Relaxed structures: Fm-3m CoSi2(110) on I4/mmm NbGa3(112)

4 cells of CoSi2(110) on 3 of NbGa3(112), with [001] along [1-10]; the film is strained by +1.9% and +0.7% in the plane and −1.0% along its normal. The learned potential PET-MAD placed the film on the substrate, for up to three pairs of terminations. DFT then relaxed up to 6 Å on each side of the interface, with the rest of the substrate held and the rest of the film rigid, and the same atoms of each slab alone.

The interface (28 Co, 54 Ga, 18 Nb and 56 Si atoms), relaxed in r2SCAN+rVV10:
156
Lattice="0 5.3442 0 -15.3025 0 0 0 0 38.4" pbc="T T F"
Ga -12.089 5.339 6.705
Ga -6.988 5.339 6.705
Ga -1.887 5.339 6.705
Ga -14.645 1.387 7.059
Ga -9.544 1.387 7.059
Ga -4.443 1.387 7.059
Ga -14.646 3.962 7.065
Ga -9.546 3.962 7.065
Ga -4.445 3.962 7.065
Nb -12.067 2.669 7.228
Nb -6.966 2.669 7.228
Nb -1.865 2.669 7.228
Ga -13.231 1.311 9.341
Ga -8.13 1.311 9.341
Ga -3.029 1.311 9.341
Ga -13.229 4.025 9.343
Ga -8.128 4.025 9.343
Ga -3.027 4.025 9.343
Ga -10.61 2.669 9.377
Ga -5.509 2.669 9.377
Ga -0.408 2.669 9.377
Nb -10.703 5.342 9.364
Nb -5.602 5.342 9.364
Nb -0.501 5.342 9.364
Ga -14.401 0 11.653
Ga -9.3 0 11.653
Ga -4.199 0 11.653
Ga -11.851 1.336 11.653
Ga -6.75 1.336 11.653
Ga -1.649 1.336 11.653
Nb -14.401 2.672 11.653
Nb -9.3 2.672 11.653
Nb -4.199 2.672 11.653
Ga -11.851 4.008 11.653
Ga -6.75 4.008 11.653
Ga -1.649 4.008 11.653
Nb -7.917 0.023 13.902
Nb -2.807 0 13.94
Ga -10.464 1.349 13.911
Ga -5.348 1.355 13.905
Ga -7.874 2.696 13.914
Ga -2.743 2.668 13.937
Ga -10.46 4.013 13.911
Ga -5.346 4.025 13.905
Ga -0.252 3.997 13.949
Ga -0.243 1.315 13.963
Ga -13.02 2.657 13.972
Nb -13.022 5.329 13.957
Ga -11.616 0.028 16.192
Ga -6.563 0.057 16.158
Ga -9.052 1.4 16.152
Ga -3.988 1.359 16.174
Nb -6.511 2.733 16.208
Ga -14.175 3.938 16.248
Ga -3.997 4.027 16.168
Ga -9.054 4.057 16.163
Ga -14.182 1.291 16.327
Nb -1.417 2.598 16.291
Nb -11.603 2.698 16.263
Ga -1.474 5.274 16.265
Nb -10.113 0.096 18.382
Nb -5.246 0.092 18.405
Ga -7.678 1.49 18.427
Ga -12.602 1.398 18.516
Ga -2.768 1.373 18.505
Ga -2.698 4.029 18.496
Ga -12.699 4.098 18.482
Ga -7.673 4.072 18.452
Nb -0.069 5.053 18.523
Ga -10.167 2.778 18.561
Ga -5.11 2.77 18.561
Ga -0.176 2.416 18.96
Co -7.724 0.157 20.409
Co -11.619 0.205 20.601
Co -3.82 0.209 20.619
Si -9.653 1.46 20.701
Si -5.815 1.48 20.692
Si -9.676 4.237 20.691
Si -5.784 4.205 20.677
Co -0.07 0.414 20.785
Si -13.449 1.542 20.845
Si -13.587 4.345 20.779
Si -1.847 4.328 20.797
Si -1.993 1.546 20.893
Si -7.72 1.527 22.447
Co -9.623 2.873 22.418
Co -5.816 2.869 22.442
Si -11.55 1.569 22.525
Si -3.895 1.578 22.538
Co -13.465 2.959 22.522
Si -11.545 4.247 22.514
Si -7.718 4.22 22.454
Si -3.905 4.24 22.521
Co -1.979 2.964 22.569
Si -0.07 4.283 22.619
Si -0.07 1.668 22.677
Co -7.723 0.222 24.315
Si -9.628 4.238 24.348
Co -11.524 0.238 24.365
Co -3.918 0.238 24.369
Co -0.063 0.258 24.43
Si -13.437 1.566 24.395
Si -9.62 1.562 24.366
Si -5.824 1.557 24.374
Si -2.002 1.559 24.407
Si -5.814 4.241 24.353
Si -13.447 4.292 24.41
Si -1.989 4.303 24.426
Si -11.546 1.599 26.238
Si -7.721 1.599 26.238
Si -3.895 1.599 26.238
Si -0.07 1.599 26.238
Co -13.459 2.914 26.238
Co -9.633 2.914 26.238
Co -5.808 2.914 26.238
Co -1.982 2.914 26.238
Si -11.546 4.229 26.238
Si -7.721 4.229 26.238
Si -3.895 4.229 26.238
Si -0.069 4.229 26.238
Co -11.548 0.242 28.096
Co -7.723 0.242 28.096
Co -3.897 0.242 28.096
Co -0.071 0.242 28.096
Si -13.46 1.556 28.073
Si -9.634 1.556 28.073
Si -5.808 1.556 28.073
Si -1.983 1.556 28.073
Si -13.459 4.277 28.072
Si -9.634 4.277 28.072
Si -5.808 4.277 28.072
Si -1.982 4.277 28.072
Si -11.545 1.598 29.943
Si -7.72 1.598 29.943
Si -3.894 1.598 29.943
Si -0.068 1.598 29.943
Co -13.459 2.916 29.942
Co -9.633 2.916 29.942
Co -5.808 2.916 29.942
Co -1.982 2.916 29.942
Si -11.546 4.236 29.943
Si -7.72 4.236 29.943
Si -3.895 4.236 29.943
Si -0.069 4.236 29.943
Co -11.549 0.244 31.749
Co -7.723 0.244 31.749
Co -3.898 0.244 31.749
Co -0.072 0.244 31.749
Si -13.46 1.483 31.692
Si -9.634 1.483 31.692
Si -5.809 1.483 31.692
Si -1.983 1.483 31.692
Si -13.461 4.348 31.698
Si -9.636 4.348 31.698
Si -5.81 4.348 31.698
Si -1.984 4.348 31.698

The strained slab of Fm-3m CoSi2(110) alone (28 Co and 56 Si atoms), relaxed in r2SCAN+rVV10:
84
Lattice="0 5.3442 0 -15.3025 0 0 0 0 25.6" pbc="T T F"
Co -11.538 0.265 7.212
Co -7.713 0.265 7.212
Co -3.887 0.265 7.212
Co -0.061 0.265 7.212
Si -13.451 1.556 7.305
Si -9.626 1.556 7.305
Si -5.8 1.556 7.305
Si -1.974 1.556 7.305
Si -13.451 4.319 7.305
Si -9.626 4.319 7.305
Si -5.8 4.319 7.305
Si -1.974 4.319 7.305
Si -11.538 1.6 9.07
Si -7.713 1.6 9.07
Si -3.887 1.6 9.07
Si -0.061 1.6 9.07
Co -13.451 2.938 9.089
Co -9.626 2.937 9.089
Co -5.8 2.938 9.089
Co -1.974 2.938 9.089
Si -11.538 4.274 9.07
Si -7.713 4.274 9.07
Si -3.887 4.274 9.07
Si -0.061 4.274 9.07
Co -11.538 0.265 10.935
Co -7.713 0.265 10.935
Co -3.887 0.265 10.935
Co -0.061 0.265 10.935
Si -13.451 1.579 10.949
Si -9.625 1.579 10.949
Si -5.8 1.579 10.949
Si -1.974 1.579 10.949
Si -13.451 4.296 10.949
Si -9.625 4.296 10.949
Si -5.8 4.296 10.949
Si -1.974 4.296 10.949
Si -11.538 1.622 12.802
Si -7.713 1.622 12.802
Si -3.887 1.622 12.802
Si -0.061 1.622 12.802
Co -13.451 2.937 12.802
Co -9.625 2.937 12.802
Co -5.8 2.937 12.802
Co -1.974 2.937 12.802
Si -11.538 4.252 12.802
Si -7.713 4.252 12.802
Si -3.887 4.252 12.802
Si -0.061 4.252 12.802
Si -13.451 1.579 14.636
Si -9.626 1.579 14.636
Si -5.8 1.579 14.636
Si -1.975 1.579 14.636
Si -13.451 4.3 14.635
Si -9.626 4.3 14.635
Si -5.8 4.3 14.635
Si -1.974 4.3 14.635
Co -11.54 0.265 14.66
Co -7.714 0.265 14.66
Co -3.889 0.265 14.66
Co -0.063 0.265 14.66
Si -11.537 1.621 16.507
Si -7.712 1.621 16.507
Si -3.886 1.621 16.507
Si -0.06 1.621 16.507
Co -13.451 2.939 16.506
Co -9.625 2.939 16.506
Co -5.8 2.939 16.506
Co -1.974 2.939 16.506
Si -11.538 4.259 16.506
Si -7.712 4.259 16.506
Si -3.886 4.259 16.506
Si -0.061 4.259 16.506
Co -11.541 0.267 18.312
Co -7.715 0.267 18.312
Co -3.89 0.267 18.312
Co -0.064 0.267 18.312
Si -13.452 1.506 18.255
Si -9.626 1.506 18.255
Si -5.801 1.506 18.255
Si -1.975 1.506 18.255
Si -13.453 4.371 18.261
Si -9.627 4.371 18.261
Si -5.802 4.371 18.261
Si -1.976 4.371 18.261
